Relaxed structures from a DFT study of SiH2Cl2 adsorbed on Si0.5Ge0.5(100)-(2×1), with one H on each dimer atom

They can include metastable forms and reference structures, such as a clean host or a free molecule. Learned potentials proposed many of the starting structures, and made any amorphous part.

A slab (Cl2Ge28H26Si29), relaxed in r2SCAN+rVV10 with the first 32 atoms held:
85
Lattice="11.0667 0 0 0 11.0667 0 0 0 32" pbc="T T F"
H 3.598 0.842 5.015
H 9.121 0.841 5.006
H 4.704 1.916 5.021
H 10.257 1.954 5.036
H 0.807 3.582 5.037
H 6.372 3.599 5.017
H 1.93 4.685 5.029
H 7.483 4.721 5.046
H 9.133 6.326 5.044
H 3.584 6.371 5
H 4.724 7.489 5.036
H 10.237 7.505 5.044
H 0.831 9.102 5.049
H 6.342 9.119 5.042
H 1.928 10.234 5.017
H 7.467 10.225 5.018
Ge 2.767 0 5.959
Ge 8.3 0 5.959
Si 0 2.767 5.959
Ge 5.533 2.767 5.959
Ge 2.767 5.533 5.959
Si 8.3 5.533 5.959
Si 0 8.3 5.959
Si 5.533 8.3 5.959
Si 1.383 1.383 7.343
Ge 6.917 1.383 7.343
Si 4.15 4.15 7.343
Ge 9.683 4.15 7.343
Si 1.383 6.917 7.343
Si 6.917 6.917 7.343
Ge 4.15 9.683 7.343
Ge 9.683 9.683 7.343
Si 2.724 2.807 8.675
Si 0.051 5.513 8.703
Ge 5.532 5.534 8.72
Ge 2.753 8.277 8.741
Si 8.259 8.303 8.689
Si 5.55 11.047 8.715
Ge 11.064 0.045 8.76
Ge 8.332 2.74 8.786
Ge 4.119 1.385 9.985
Ge 9.666 6.9 9.986
Si 1.368 4.128 10.136
Si 6.932 4.163 10.058
Si 1.395 9.701 10.055
Si 9.715 1.398 10.229
Ge 4.161 6.918 10.222
Ge 6.907 9.668 10.17
Ge 5.536 2.776 11.366
Si 8.279 5.544 11.353
Ge 11.054 8.325 11.364
Si 2.769 11.056 11.352
Si 0.036 2.764 11.579
Ge 2.728 5.492 11.619
Si 5.537 8.306 11.637
Ge 8.342 11.06 11.637
Si 1.457 1.284 12.819
Ge 9.628 4.236 12.847
Si 6.989 6.839 12.838
Si 4.081 9.775 12.832
Ge 6.83 1.441 12.934
Ge 1.288 6.989 12.932
Si 9.783 9.61 12.913
Ge 4.228 4.078 12.951
Si 4.999 0.452 14.108
Ge 3.263 2.17 14.135
Si 6.067 5.083 14.114
Si 10.513 6.055 14.123
Ge 8.792 7.788 14.118
Ge 2.271 8.879 14.126
Si 0.513 10.591 14.075
Ge 7.775 3.328 14.163
H 5.344 0.04 15.5
H 2.647 5.457 15.516
H 5.729 5.511 15.502
H 10.828 5.65 15.524
H 8.37 8.15 15.549
H 0.169 11.007 15.467
H 2.832 2.488 15.576
H 8.188 2.987 15.605
H 2.684 8.544 15.566
Si 2.297 5.085 16.902
H 1.274 4.03 16.973
Cl 3.986 4.424 17.842
Cl 1.591 6.744 17.863

A slab (Cl2Ge28H26Si29), relaxed in r2SCAN+rVV10 with the first 32 atoms held:
85
Lattice="11.0667 0 0 0 11.0667 0 0 0 32" pbc="T T F"
H 3.598 0.842 5.015
H 9.121 0.841 5.006
H 4.704 1.916 5.021
H 10.257 1.954 5.036
H 0.807 3.582 5.037
H 6.372 3.599 5.017
H 1.93 4.685 5.029
H 7.483 4.721 5.046
H 9.133 6.326 5.044
H 3.584 6.371 5
H 4.724 7.489 5.036
H 10.237 7.505 5.044
H 0.831 9.102 5.049
H 6.342 9.119 5.042
H 1.928 10.234 5.017
H 7.467 10.225 5.018
Ge 2.767 0 5.959
Ge 8.3 0 5.959
Si 0 2.767 5.959
Ge 5.533 2.767 5.959
Ge 2.767 5.533 5.959
Si 8.3 5.533 5.959
Si 0 8.3 5.959
Si 5.533 8.3 5.959
Si 1.383 1.383 7.343
Ge 6.917 1.383 7.343
Si 4.15 4.15 7.343
Ge 9.683 4.15 7.343
Si 1.383 6.917 7.343
Si 6.917 6.917 7.343
Ge 4.15 9.683 7.343
Ge 9.683 9.683 7.343
Si 2.725 2.808 8.674
Si 0.051 5.513 8.703
Ge 5.533 5.534 8.721
Ge 2.754 8.277 8.742
Si 8.258 8.303 8.688
Si 5.55 11.047 8.714
Ge 11.064 0.045 8.761
Ge 8.332 2.74 8.787
Ge 4.119 1.385 9.984
Ge 9.667 6.9 9.985
Si 1.369 4.129 10.136
Si 6.933 4.163 10.06
Si 1.395 9.7 10.056
Si 9.714 1.397 10.23
Ge 4.163 6.919 10.223
Ge 6.906 9.667 10.169
Ge 5.535 2.775 11.366
Si 8.281 5.543 11.353
Ge 11.053 8.324 11.364
Si 2.769 11.057 11.352
Si 0.037 2.765 11.577
Ge 2.731 5.493 11.619
Si 5.538 8.306 11.641
Ge 8.339 11.057 11.637
Si 1.459 1.288 12.816
Ge 9.634 4.238 12.846
Si 6.994 6.84 12.841
Si 4.083 9.78 12.834
Ge 6.827 1.436 12.934
Ge 1.284 6.985 12.932
Si 9.78 9.606 12.913
Ge 4.225 4.074 12.953
Si 4.991 0.459 14.115
Ge 3.252 2.177 14.148
Si 6.077 5.071 14.102
Si 10.523 6.045 14.137
Ge 8.8 7.78 14.124
Ge 2.261 8.887 14.113
Si 0.505 10.598 14.068
Ge 7.784 3.319 14.157
H 5.341 0.04 15.504
H 5.758 5.489 15.5
H 10.857 5.633 15.53
H 2.878 5.675 15.533
H 0.168 11.007 15.464
H 2.81 2.514 15.579
H 8.189 2.985 15.601
H 8.371 8.149 15.552
H 2.664 8.572 15.564
Si 3.255 6.029 16.916
H 4.297 7.066 16.983
Cl 3.947 4.348 17.851
Cl 1.592 6.71 17.888

A slab (Cl2Ge28H26Si29), relaxed in r2SCAN+rVV10 with the first 32 atoms held:
85
Lattice="11.0667 0 0 0 11.0667 0 0 0 32" pbc="T T F"
H 3.598 0.842 5.015
H 9.121 0.841 5.006
H 4.704 1.916 5.021
H 10.257 1.954 5.036
H 0.807 3.582 5.037
H 6.372 3.599 5.017
H 1.93 4.685 5.029
H 7.483 4.721 5.046
H 9.133 6.326 5.044
H 3.584 6.371 5
H 4.724 7.489 5.036
H 10.237 7.505 5.044
H 0.831 9.102 5.049
H 6.342 9.119 5.042
H 1.928 10.234 5.017
H 7.467 10.225 5.018
Ge 2.767 0 5.959
Ge 8.3 0 5.959
Si 0 2.767 5.959
Ge 5.533 2.767 5.959
Ge 2.767 5.533 5.959
Si 8.3 5.533 5.959
Si 0 8.3 5.959
Si 5.533 8.3 5.959
Si 1.383 1.383 7.343
Ge 6.917 1.383 7.343
Si 4.15 4.15 7.343
Ge 9.683 4.15 7.343
Si 1.383 6.917 7.343
Si 6.917 6.917 7.343
Ge 4.15 9.683 7.343
Ge 9.683 9.683 7.343
Si 2.725 2.807 8.675
Si 0.05 5.513 8.703
Ge 5.533 5.533 8.721
Ge 2.753 8.278 8.742
Si 8.258 8.305 8.688
Si 5.551 11.047 8.714
Ge 11.063 0.046 8.761
Ge 8.332 2.74 8.787
Ge 4.119 1.384 9.984
Ge 9.665 6.902 9.986
Si 1.367 4.128 10.134
Si 6.933 4.162 10.059
Si 1.393 9.702 10.056
Si 9.715 1.398 10.232
Ge 4.162 6.919 10.221
Ge 6.908 9.669 10.171
Ge 5.535 2.774 11.366
Si 8.279 5.545 11.353
Ge 11.051 8.327 11.366
Si 2.769 11.057 11.352
Si 0.037 2.765 11.579
Ge 2.728 5.492 11.615
Si 5.538 8.307 11.638
Ge 8.341 11.06 11.642
Si 1.462 1.289 12.819
Ge 9.634 4.243 12.846
Si 6.99 6.841 12.838
Si 4.082 9.777 12.832
Ge 6.826 1.438 12.94
Ge 4.224 4.075 12.947
Ge 1.284 6.986 12.928
Si 9.779 9.608 12.921
Si 4.992 0.453 14.114
Ge 3.259 2.177 14.148
Ge 7.772 3.337 14.148
Si 6.06 5.085 14.109
Si 10.522 6.052 14.136
Ge 8.793 7.781 14.124
Ge 2.272 8.873 14.121
Si 0.521 10.588 14.064
H 5.336 0.023 15.5
H 8.432 0.117 15.532
H 5.723 5.494 15.504
H 10.86 5.648 15.532
H 8.354 8.142 15.55
H 0.204 11.007 15.463
H 2.828 2.518 15.583
H 8.188 3.028 15.597
H 2.669 8.54 15.568
Si 8.776 0.497 16.918
H 9.796 1.555 16.989
Cl 7.081 1.157 17.849
Cl 9.487 9.912 17.889
